Relaxed structures from a DFT study of cyclo[CH(CH(CH3)2)CH2CH2CH(CH3)CH2CH2] adsorbed on Ru(0001)

They can include metastable forms and reference structures, such as a clean host or a free molecule. Learned potentials proposed many of the starting structures, and made any amorphous part.

A slab (C10H20Ru100), relaxed in rev-vdW-DF2 with the first 50 atoms held:
130
Lattice="13.5531 0 0 -6.7765 11.7373 0 0 0 25" pbc="T T F"
Ru 0 1.565 6
Ru 2.711 1.565 6
Ru 5.421 1.565 6
Ru 8.132 1.565 6
Ru 10.842 1.565 6
Ru -1.355 3.912 6
Ru 1.355 3.912 6
Ru 4.066 3.912 6
Ru 6.777 3.912 6
Ru 9.487 3.912 6
Ru -2.711 6.26 6
Ru 0 6.26 6
Ru 2.711 6.26 6
Ru 5.421 6.26 6
Ru 8.132 6.26 6
Ru -4.066 8.607 6
Ru -1.355 8.607 6
Ru 1.355 8.607 6
Ru 4.066 8.607 6
Ru 6.776 8.607 6
Ru -5.421 10.955 6
Ru -2.711 10.955 6
Ru 0 10.955 6
Ru 2.711 10.955 6
Ru 5.421 10.955 6
Ru 1.355 0.782 8.138
Ru 4.066 0.782 8.138
Ru 6.777 0.782 8.138
Ru 9.487 0.782 8.138
Ru 12.198 0.782 8.138
Ru 0 3.13 8.138
Ru 2.711 3.13 8.138
Ru 5.421 3.13 8.138
Ru 8.132 3.13 8.138
Ru 10.843 3.13 8.138
Ru -1.355 5.477 8.138
Ru 1.355 5.477 8.138
Ru 4.066 5.477 8.138
Ru 6.777 5.477 8.138
Ru 9.487 5.477 8.138
Ru -2.711 7.825 8.138
Ru 0 7.825 8.138
Ru 2.711 7.825 8.138
Ru 5.421 7.825 8.138
Ru 8.132 7.825 8.138
Ru -4.066 10.172 8.138
Ru -1.355 10.172 8.138
Ru 1.355 10.172 8.138
Ru 4.066 10.172 8.138
Ru 6.777 10.172 8.138
Ru -0.002 1.565 10.275
Ru 2.709 1.566 10.279
Ru 5.42 1.567 10.278
Ru 8.13 1.565 10.28
Ru 10.841 1.565 10.275
Ru -1.356 3.916 10.277
Ru 1.355 3.914 10.277
Ru 4.066 3.913 10.274
Ru 6.774 3.913 10.274
Ru 9.485 3.913 10.277
Ru -2.712 6.259 10.276
Ru -0.002 6.259 10.276
Ru 2.709 6.261 10.272
Ru 5.42 6.261 10.275
Ru 8.13 6.26 10.272
Ru -4.07 8.61 10.276
Ru -1.356 8.611 10.287
Ru 1.356 8.61 10.276
Ru 4.065 8.607 10.276
Ru 6.775 8.607 10.276
Ru -5.421 10.955 10.275
Ru -2.712 10.955 10.278
Ru -0.002 10.954 10.278
Ru 2.707 10.954 10.276
Ru 5.419 10.957 10.273
Ru 1.348 0.783 12.339
Ru 6.789 0.792 12.35
Ru 9.493 0.783 12.34
Ru 12.197 0.782 12.341
Ru 0 3.13 12.342
Ru 2.707 3.136 12.34
Ru 5.42 3.142 12.339
Ru 8.133 3.137 12.34
Ru 10.841 3.13 12.342
Ru -1.357 5.457 12.338
Ru 1.361 5.469 12.339
Ru 4.064 5.478 12.343
Ru 6.777 5.477 12.343
Ru 9.48 5.468 12.338
Ru -2.73 7.818 12.348
Ru 0.018 7.817 12.349
Ru 2.721 7.825 12.338
Ru 5.42 7.825 12.342
Ru 8.12 7.826 12.338
Ru -4.091 10.178 12.334
Ru 1.377 10.178 12.335
Ru 4.064 10.172 12.342
Ru 6.776 10.172 12.342
Ru 4.051 0.792 12.35
Ru -1.357 10.182 12.355
H -2.637 7.889 14.432
H -0.078 7.887 14.438
H -1.358 10.194 14.526
H 4.082 0.632 14.706
H 6.753 0.631 14.71
H -1.361 6.132 15.397
C -2.606 7.869 15.563
C -0.116 7.868 15.569
H -3.518 9.812 15.614
H 0.797 9.811 15.624
C -1.361 10.097 15.662
C 4.166 0.588 15.818
C 6.665 0.588 15.821
H -3.53 7.343 15.853
H 0.806 7.342 15.865
C -1.362 7.081 15.969
C -2.627 9.318 16.037
C -0.096 9.318 16.042
H 3.231 0.147 16.188
H 7.599 0.148 16.194
H 4.221 1.628 16.169
H 6.609 1.628 16.171
C -1.361 11.539 16.217
H -2.747 9.348 17.137
H 0.018 9.348 17.143
H -1.363 11.442 17.324
C -1.366 6.724 17.46
H -2.257 6.13 17.713
H -0.477 6.129 17.718
H -1.367 7.619 18.101

A slab (C10H20Ru100), relaxed in rev-vdW-DF2 with the first 50 atoms held:
130
Lattice="13.5531 0 0 -6.7765 11.7373 0 0 0 25" pbc="T T F"
Ru 0 1.565 6
Ru 2.711 1.565 6
Ru 5.421 1.565 6
Ru 8.132 1.565 6
Ru 10.842 1.565 6
Ru -1.355 3.912 6
Ru 1.355 3.912 6
Ru 4.066 3.912 6
Ru 6.777 3.912 6
Ru 9.487 3.912 6
Ru -2.711 6.26 6
Ru 0 6.26 6
Ru 2.711 6.26 6
Ru 5.421 6.26 6
Ru 8.132 6.26 6
Ru -4.066 8.607 6
Ru -1.355 8.607 6
Ru 1.355 8.607 6
Ru 4.066 8.607 6
Ru 6.776 8.607 6
Ru -5.421 10.955 6
Ru -2.711 10.955 6
Ru 0 10.955 6
Ru 2.711 10.955 6
Ru 5.421 10.955 6
Ru 1.355 0.782 8.138
Ru 4.066 0.782 8.138
Ru 6.777 0.782 8.138
Ru 9.487 0.782 8.138
Ru 12.198 0.782 8.138
Ru 0 3.13 8.138
Ru 2.711 3.13 8.138
Ru 5.421 3.13 8.138
Ru 8.132 3.13 8.138
Ru 10.843 3.13 8.138
Ru -1.355 5.477 8.138
Ru 1.355 5.477 8.138
Ru 4.066 5.477 8.138
Ru 6.777 5.477 8.138
Ru 9.487 5.477 8.138
Ru -2.711 7.825 8.138
Ru 0 7.825 8.138
Ru 2.711 7.825 8.138
Ru 5.421 7.825 8.138
Ru 8.132 7.825 8.138
Ru -4.066 10.172 8.138
Ru -1.355 10.172 8.138
Ru 1.355 10.172 8.138
Ru 4.066 10.172 8.138
Ru 6.777 10.172 8.138
Ru -0.002 1.563 10.277
Ru 2.708 1.565 10.274
Ru 5.42 1.565 10.273
Ru 8.13 1.564 10.277
Ru 10.841 1.563 10.274
Ru -1.357 3.915 10.28
Ru 1.356 3.914 10.279
Ru 4.064 3.911 10.279
Ru 6.775 3.914 10.279
Ru 9.486 3.914 10.284
Ru -2.712 6.26 10.276
Ru -0.003 6.26 10.273
Ru 2.708 6.261 10.275
Ru 5.422 6.261 10.275
Ru 8.132 6.26 10.275
Ru -4.068 8.61 10.275
Ru -1.356 8.609 10.275
Ru 1.355 8.608 10.274
Ru 4.064 8.607 10.274
Ru 6.775 8.61 10.277
Ru -5.422 10.957 10.278
Ru -2.712 10.955 10.275
Ru -0.002 10.956 10.276
Ru 2.708 10.958 10.276
Ru 5.421 10.958 10.281
Ru 1.365 0.772 12.347
Ru 4.068 0.783 12.342
Ru 6.77 0.774 12.34
Ru 9.482 0.76 12.335
Ru 12.189 0.758 12.346
Ru 2.726 3.134 12.337
Ru 5.409 3.129 12.339
Ru 10.838 3.13 12.347
Ru -1.353 5.5 12.336
Ru 1.362 5.49 12.337
Ru 4.065 5.478 12.341
Ru 6.768 5.488 12.337
Ru 9.485 5.497 12.341
Ru -2.711 7.828 12.341
Ru -0.001 7.825 12.342
Ru 2.709 7.825 12.341
Ru 5.421 7.826 12.341
Ru 8.132 7.827 12.343
Ru -4.065 10.17 12.342
Ru -1.357 10.173 12.342
Ru 1.354 10.173 12.342
Ru 4.062 10.171 12.341
Ru 6.776 10.165 12.341
Ru 0.013 3.139 12.351
Ru 8.117 3.127 12.354
H -0.144 3.053 14.417
H 10.843 3.134 14.425
H 8.359 2.886 14.558
H 1.065 0.87 14.869
H 12.079 0.958 14.877
H 9.652 5.073 14.948
H -1.382 5.08 15.169
H 7.435 4.187 15.384
C -0.172 3.312 15.521
C 10.842 3.403 15.536
C 8.294 3.508 15.489
H 0.754 3.88 15.706
C 9.587 4.279 15.731
C -1.407 4.16 15.788
C 1.056 1.14 15.947
C 12.078 1.229 15.962
H 9.932 1.477 15.971
H 1.99 1.685 16.154
C -0.177 1.979 16.267
C 10.826 2.054 16.26
H 8.071 2.792 16.297
H 1.066 0.196 16.511
H 12.048 0.269 16.504
H -1.377 4.492 16.842
C 9.526 4.989 17.088
H 8.593 5.567 17.166
H -3.193 5.69 17.227
H -0.167 2.215 17.352
H 10.753 2.229 17.351
H 9.539 4.267 17.92

A slab (C10H20Ru100), relaxed in rev-vdW-DF2 with the first 50 atoms held:
130
Lattice="13.5531 0 0 -6.7765 11.7373 0 0 0 25" pbc="T T F"
Ru 0 1.565 6
Ru 2.711 1.565 6
Ru 5.421 1.565 6
Ru 8.132 1.565 6
Ru 10.842 1.565 6
Ru -1.355 3.912 6
Ru 1.355 3.912 6
Ru 4.066 3.912 6
Ru 6.777 3.912 6
Ru 9.487 3.912 6
Ru -2.711 6.26 6
Ru 0 6.26 6
Ru 2.711 6.26 6
Ru 5.421 6.26 6
Ru 8.132 6.26 6
Ru -4.066 8.607 6
Ru -1.355 8.607 6
Ru 1.355 8.607 6
Ru 4.066 8.607 6
Ru 6.776 8.607 6
Ru -5.421 10.955 6
Ru -2.711 10.955 6
Ru 0 10.955 6
Ru 2.711 10.955 6
Ru 5.421 10.955 6
Ru 1.355 0.782 8.138
Ru 4.066 0.782 8.138
Ru 6.777 0.782 8.138
Ru 9.487 0.782 8.138
Ru 12.198 0.782 8.138
Ru 0 3.13 8.138
Ru 2.711 3.13 8.138
Ru 5.421 3.13 8.138
Ru 8.132 3.13 8.138
Ru 10.843 3.13 8.138
Ru -1.355 5.477 8.138
Ru 1.355 5.477 8.138
Ru 4.066 5.477 8.138
Ru 6.777 5.477 8.138
Ru 9.487 5.477 8.138
Ru -2.711 7.825 8.138
Ru 0 7.825 8.138
Ru 2.711 7.825 8.138
Ru 5.421 7.825 8.138
Ru 8.132 7.825 8.138
Ru -4.066 10.172 8.138
Ru -1.355 10.172 8.138
Ru 1.355 10.172 8.138
Ru 4.066 10.172 8.138
Ru 6.777 10.172 8.138
Ru -0.003 1.565 10.283
Ru 2.712 1.567 10.274
Ru 5.42 1.565 10.277
Ru 8.129 1.565 10.275
Ru 10.84 1.568 10.277
Ru -1.358 3.912 10.28
Ru 1.354 3.914 10.275
Ru 4.063 3.912 10.278
Ru 6.774 3.915 10.273
Ru 9.488 3.913 10.275
Ru -2.713 6.262 10.279
Ru 0 6.262 10.277
Ru 2.707 6.259 10.279
Ru 5.421 6.261 10.274
Ru 8.13 6.259 10.275
Ru -4.066 8.609 10.278
Ru -1.356 8.607 10.273
Ru 1.352 8.608 10.277
Ru 4.065 8.609 10.276
Ru 6.775 8.611 10.277
Ru -5.423 10.953 10.277
Ru -2.712 10.956 10.272
Ru -0.001 10.956 10.275
Ru 2.709 10.954 10.273
Ru 5.419 10.956 10.278
Ru 1.371 0.773 12.346
Ru 4.077 0.783 12.338
Ru 6.775 0.782 12.342
Ru 9.478 0.783 12.339
Ru 0.003 3.138 12.348
Ru 2.73 3.143 12.336
Ru 5.421 3.13 12.343
Ru 8.132 3.13 12.341
Ru 10.813 3.13 12.333
Ru 1.372 5.487 12.34
Ru 4.066 5.479 12.342
Ru 6.775 5.477 12.341
Ru 9.475 5.479 12.338
Ru -2.716 7.834 12.339
Ru 0.004 7.835 12.34
Ru 2.71 7.827 12.342
Ru 5.42 7.825 12.342
Ru 8.132 7.826 12.342
Ru -4.06 10.163 12.338
Ru -1.358 10.172 12.343
Ru 1.355 10.173 12.343
Ru 4.06 10.166 12.341
Ru 6.774 10.154 12.339
Ru 12.177 0.774 12.351
Ru -1.362 5.486 12.355
H 1.249 0.882 14.386
H -0.009 3.101 14.428
H -1.484 5.104 14.521
H 12.234 0.945 14.55
H 0.986 5.053 15.238
H 2.228 2.872 15.439
C 1.292 0.919 15.517
C -1.104 5.413 15.529
H -0.94 6.499 15.511
H 6.782 10.942 15.505
C 0.081 3.152 15.569
C 12.35 0.969 15.672
H 11.474 2.938 15.728
H 2.221 0.387 15.779
C 1.357 2.387 15.92
C 0.174 4.659 15.887
C 0.057 0.178 16.032
H 11.446 0.469 16.055
C -1.167 2.438 16.095
H -1.931 5.198 16.225
H 1.529 2.45 17.009
H -1.193 2.51 17.198
C 0.559 4.957 17.342
H 0.574 6.044 17.509
C -6.627 11.626 17.535
H 1.555 4.571 17.595
H -5.732 11.027 17.76
H 6.045 11.061 17.874
H -0.17 4.525 18.047
H 0.205 0.811 18.132

A slab (C10H20Ru100), relaxed in rev-vdW-DF2 with the first 50 atoms held:
130
Lattice="13.5531 0 0 -6.7765 11.7373 0 0 0 25" pbc="T T F"
Ru 0 1.565 6
Ru 2.711 1.565 6
Ru 5.421 1.565 6
Ru 8.132 1.565 6
Ru 10.842 1.565 6
Ru -1.355 3.912 6
Ru 1.355 3.912 6
Ru 4.066 3.912 6
Ru 6.777 3.912 6
Ru 9.487 3.912 6
Ru -2.711 6.26 6
Ru 0 6.26 6
Ru 2.711 6.26 6
Ru 5.421 6.26 6
Ru 8.132 6.26 6
Ru -4.066 8.607 6
Ru -1.355 8.607 6
Ru 1.355 8.607 6
Ru 4.066 8.607 6
Ru 6.776 8.607 6
Ru -5.421 10.955 6
Ru -2.711 10.955 6
Ru 0 10.955 6
Ru 2.711 10.955 6
Ru 5.421 10.955 6
Ru 1.355 0.782 8.138
Ru 4.066 0.782 8.138
Ru 6.777 0.782 8.138
Ru 9.487 0.782 8.138
Ru 12.198 0.782 8.138
Ru 0 3.13 8.138
Ru 2.711 3.13 8.138
Ru 5.421 3.13 8.138
Ru 8.132 3.13 8.138
Ru 10.843 3.13 8.138
Ru -1.355 5.477 8.138
Ru 1.355 5.477 8.138
Ru 4.066 5.477 8.138
Ru 6.777 5.477 8.138
Ru 9.487 5.477 8.138
Ru -2.711 7.825 8.138
Ru 0 7.825 8.138
Ru 2.711 7.825 8.138
Ru 5.421 7.825 8.138
Ru 8.132 7.825 8.138
Ru -4.066 10.172 8.138
Ru -1.355 10.172 8.138
Ru 1.355 10.172 8.138
Ru 4.066 10.172 8.138
Ru 6.777 10.172 8.138
Ru 0 1.567 10.28
Ru 2.71 1.565 10.278
Ru 5.417 1.565 10.278
Ru 8.132 1.566 10.274
Ru 10.839 1.565 10.279
Ru -1.356 3.912 10.276
Ru 1.352 3.913 10.274
Ru 4.063 3.914 10.276
Ru 6.776 3.913 10.274
Ru 9.486 3.913 10.276
Ru -2.712 6.263 10.276
Ru -0.001 6.261 10.275
Ru 2.71 6.261 10.275
Ru 5.42 6.26 10.274
Ru 8.129 6.263 10.277
Ru -4.067 8.607 10.278
Ru -1.357 8.608 10.272
Ru 1.354 8.607 10.275
Ru 4.062 8.609 10.275
Ru 6.776 8.612 10.277
Ru -5.425 10.956 10.282
Ru -2.711 10.957 10.278
Ru -0.003 10.954 10.277
Ru 2.709 10.957 10.273
Ru 5.421 10.953 10.279
Ru 4.083 0.796 12.337
Ru 6.776 0.783 12.342
Ru 9.473 0.776 12.338
Ru 0.004 3.149 12.338
Ru 2.718 3.141 12.338
Ru 5.42 3.13 12.341
Ru 8.127 3.131 12.339
Ru 10.833 3.143 12.34
Ru -1.355 5.482 12.341
Ru 1.354 5.479 12.342
Ru 4.064 5.478 12.341
Ru 6.775 5.479 12.341
Ru 9.486 5.48 12.341
Ru -2.703 7.812 12.337
Ru -0.003 7.826 12.343
Ru 2.709 7.826 12.342
Ru 5.42 7.825 12.342
Ru 8.124 7.811 12.337
Ru -1.341 10.173 12.338
Ru 1.354 10.173 12.343
Ru 4.058 10.164 12.339
Ru 6.758 10.152 12.339
Ru 1.362 0.794 12.352
Ru 12.184 0.78 12.352
Ru -4.062 10.168 12.36
H 12.207 0.819 14.441
H 1.273 0.681 14.516
H -3.995 10.509 14.475
H 0.015 2.794 14.946
H 11.022 2.949 15.045
H -4.951 9.169 15.222
H 6.724 10.431 15.202
C -4.119 9.865 15.391
C 12.225 1.193 15.52
H 10.068 1.52 15.524
H -3.191 9.282 15.485
C 1.218 1.091 15.568
H 2.127 1.697 15.697
C -0.025 1.968 15.689
C 11.001 2.072 15.72
H 3.982 0.468 15.97
H 4.518 11.073 16.121
C 6.676 10.822 16.241
C 5.41 11.667 16.383
C -5.613 11.639 16.533
C -4.33 10.778 16.6
H -0.026 2.456 16.683
H 10.968 2.453 16.754
H 6.624 9.94 16.901
C -3.075 11.617 16.858
H -2.22 10.969 17.101
H 12.064 0.236 17.439
H 1.048 0.34 17.547
H -4.472 10.104 17.468
H 3.556 0.578 17.696
